Relaxed crystal structures

YS2 (C2/m), relaxed in HSE06:
{"group": "C2/m", "cell": {"a": 8.797, "b": 4.29, "c": 7.289, "beta": 95.54}, "sites": [["Y", "4i", 0.1776, 0, 0.2218], ["S", "4i", 0.1374, 0, 0.8462], ["S", "4i", 0.3926, 0, 0.5454]]}

YS2 (P21/c), relaxed in HSE06:
{"group": "P2_1/c", "cell": {"a": 7.861, "b": 3.897, "c": 7.839, "beta": 90.2}, "sites": [["Y", "4e", 0.2756, 0.2891, 0.1293], ["S", "4e", 0.6313, 0.2625, 0.1258], ["S", "4e", -0.0039, 0.3419, 0.3901]]}

Y2Te5 (Cmcm), relaxed in HSE06:
{"group": "Cmcm", "cell": {"a": 4.367, "b": 44.496, "c": 4.333}, "sites": [["Y", "4c", 0, 0.1023, 0.25], ["Y", "4c", 0, 0.3059, 0.25], ["Te", "4c", 0, 0.1747, 0.25], ["Te", "4c", 0, 0.3763, 0.25], ["Te", "4c", 0, 0.5472, 0.25], ["Te", "4c", 0, 0.7502, 0.25], ["Te", "4c", 0, 0.9528, 0.25]]}

Y2O2S (P-3m1), relaxed in HSE06:
{"group": "P-3m1", "cell": {"a": 3.783, "c": 6.583}, "sites": [["Y", "2d", "1/3", "2/3", 0.2833], ["O", "2d", "1/3", "2/3", 0.6294], ["S", "1a", 0, 0, 0]]}

Y2O2S (P-3m1), relaxed in r2SCAN0:
{"group": "P-3m1", "cell": {"a": 3.78, "c": 6.581}, "sites": [["Y", "2d", "1/3", "2/3", 0.2835], ["O", "2d", "1/3", "2/3", 0.6291], ["S", "1a", 0, 0, 0]]}

Y2O2(O2) (P-3m1), relaxed in HSE06:
{"group": "P-3m1", "cell": {"a": 3.695, "c": 6.865}, "sites": [["Y", "2d", "1/3", "2/3", 0.289], ["O", "2d", "1/3", "2/3", 0.6213], ["O", "2c", 0, 0, 0.106]]}
